Relaxed structures: amorphous Al88Si12 oxide

A learned potential made each cell by melting and quenching, and DFT then relaxed it at 0 K.

A cell of the glass, with its volume free (Al34O59Si4), relaxed in r2SCAN+rVV10:
97
Lattice="10.3043 0 0 0 10.3043 0 0 0 10.3043" pbc="T T T"
Al 3.356 5.391 0.055
O 4.226 7.074 0.05
O 3.306 3.53 0.32
O 6.76 6.957 0.454
Al 3.293 8.452 0.679
Al 9.205 0.685 0.768
Si 2.02 2.602 0.816
Al 8.44 6.576 0.809
Al 7.693 3.339 0.906
O 8.799 4.807 0.916
O 1.438 8.247 0.893
O 7.514 0.097 0.951
O 0.896 3.801 1.172
O 6.186 4.37 1.513
Al 5.495 6.076 1.463
O 3.716 5.576 1.811
O 9.132 7.815 1.806
O 3.9 9.408 1.901
O 0.029 0.739 1.993
O 2.633 1.698 1.966
Si 0.409 7.705 2.156
O 0.711 6.12 2.275
O 7.576 2.289 2.358
Al 7.035 0.482 2.7
Al 3.802 0.624 2.682
O 5.406 1.383 2.736
Al 0.382 4.462 2.786
Al 5.95 3.121 2.854
O 5.839 6.641 3.076
Al 3.272 4.939 3.359
O 0.696 8.658 3.402
O 6.098 9.345 3.545
Al 10.192 10.215 3.462
O 4.485 3.761 3.749
O 9.31 3.965 3.675
O 1.76 4.13 3.817
O 8.454 10.098 3.803
Si 6.027 7.82 4.079
O 3.592 0.331 4.435
O 6.723 3.665 4.396
O 0.625 0.665 4.846
Si 8.285 3.555 4.814
O 3.079 5.913 4.822
O 7.33 7.563 5.13
O 4.805 8.084 5.183
Al 8.062 9.261 5.33
Al 4.987 9.906 5.306
Al 5.145 3.873 5.423
Al 2.167 10.283 5.487
O 8.428 2.121 5.617
Al 1.972 4.518 5.625
Al 3.249 7.384 5.709
O 6.658 10.254 5.822
O 2.143 8.637 5.886
O 8.328 4.661 6.027
O 0.479 3.554 6.089
Al 0.38 1.823 6.163
O 3.447 3.685 6.284
O 5.729 5.317 6.3
O 5.512 2.369 6.374
Al 7.335 6.222 6.477
O 2.104 1.364 6.63
Al 7.026 1.499 6.558
O 1.158 5.744 6.75
O 9.119 9.234 6.706
O 4.234 0.03 6.876
Al 3.75 1.988 6.898
Al 9.877 4.881 7.006
O 8.916 6.446 7.259
O 3.479 6.835 7.437
O 9.913 1.396 7.677
Al 4.941 5.923 7.772
O 6.302 7.016 7.948
Al 1.825 6.681 8.059
Al 8.914 10.247 8.128
O 7.422 0.96 8.208
Al 9.362 7.674 8.345
O 0.809 8.094 8.378
Al 4.105 10.267 8.609
O 4.118 1.764 8.678
O 10.045 4.13 8.673
O 8.074 8.734 8.949
Al 10.186 2.413 9.066
O 4.665 4.792 9.087
Al 6.492 8.073 9.358
O 5.563 9.659 9.439
O 2.845 9.478 9.521
O 1.806 5.708 9.577
Al 4.72 3.102 9.652
Al 1.111 9.214 9.704
O 9.953 10.146 9.678
Al 6.67 0.752 9.814
O 1.383 1.93 9.81
O 9.586 6.617 9.782
O 6.245 2.433 10.175
Al 0.12 5.067 10.181
O 8.883 2.244 10.27

A cell of the glass, with its volume free (Al34O59Si4), relaxed in r2SCAN+rVV10:
97
Lattice="10.0448 0 0 0 10.0448 0 0 0 10.0448" pbc="T T T"
O 1.526 0.693 0.239
Al 10.008 6.908 0.175
O 7.94 2.18 0.347
O 8.678 5.62 0.27
O 5.904 6.724 0.715
O 2.466 3.132 0.789
Al 6.456 8.359 1.061
O 10.038 8.397 1.089
Si 3.865 3.912 1.165
Al 9.897 4.417 1.196
O 1.069 5.809 1.158
Al 1.424 9.352 1.318
O 6.752 4.177 1.373
O 2.683 8.179 1.392
O 3.64 5.31 1.856
Al 7.431 5.782 1.868
Al 1.582 1.84 1.986
Al 8.412 1.929 2.003
O 10.003 2.717 1.984
O 4.675 2.8 2.048
O 7.73 7.587 2.074
O 8.047 0.214 2.234
O 5.566 9.351 2.207
Al 2.5 6.555 2.311
Al 8.945 8.801 2.383
O 3.143 0.604 2.491
Al 3.873 9.022 2.537
O 0.713 0.263 2.648
O 9.056 5.125 2.625
Al 6.026 3.667 2.988
O 7.09 2.233 3.172
Al 6.553 0.427 3.302
O 2.164 2.709 3.437
O 6.522 5.325 3.452
O 3.676 7.57 3.495
Al 3.798 1.89 3.636
O 1.6 6.302 3.872
Al 0.027 5.538 3.99
O 9.442 8.595 4.029
O 5.1 0.856 4.338
O 4.66 3.567 4.315
Al 0.611 9.811 4.359
O 7.144 9.57 4.753
Al 1.371 2.687 5.019
O 0.175 4.058 4.999
Al 7.148 5.677 5
O 8.822 6.325 4.971
O 1.932 8.964 5.047
Al 2.834 7.309 5.061
O 0.078 1.23 5.225
Al 8.145 8.134 5.204
O 2.705 1.391 5.514
Si 4.071 4.367 5.607
O 6.645 7.186 5.671
O 4.177 5.946 5.759
Al 5.948 0.289 5.887
O 2.612 3.72 5.985
O 7.379 4.266 6.015
O 4.082 8.38 6.1
O 7.145 1.615 6.322
Al 2.991 9.763 6.261
Al 9.149 4.335 6.363
Al 8.903 1.263 6.527
O 1.726 6.868 6.623
O 9.032 8.64 6.683
O 4.855 3.545 6.848
Al 3.534 2.282 6.868
Al 5.342 7.378 6.867
O 4.52 0.768 7.002
O 9.431 2.827 7.222
Al 6.55 3.081 7.203
Al 10.043 7.341 7.418
O 6.32 9.183 7.363
O 9.315 5.677 7.477
O 2.046 9.743 7.772
O 6.265 6.277 8.126
Si 2.366 6.478 8.102
O 8.811 0.687 8.244
Al 7.952 9.124 8.327
O 2.568 2.144 8.369
O 3.893 6.958 8.447
O 2.349 4.929 8.467
O 7.462 3.95 8.596
Al 7.94 5.801 8.645
Al 5.506 0.292 8.683
O 5.961 2.019 8.714
Al 8.912 2.442 8.938
O 1.129 7.24 8.892
O 8.71 7.591 8.894
Si 2.569 0.564 9.011
Al 1.811 3.514 9.216
Al 5.062 6.004 9.428
O 4.003 0.123 9.566
O 0.135 3.5 9.623
O 6.753 9.389 9.714
O 4.765 4.239 9.83
Al 6.48 3.196 9.967
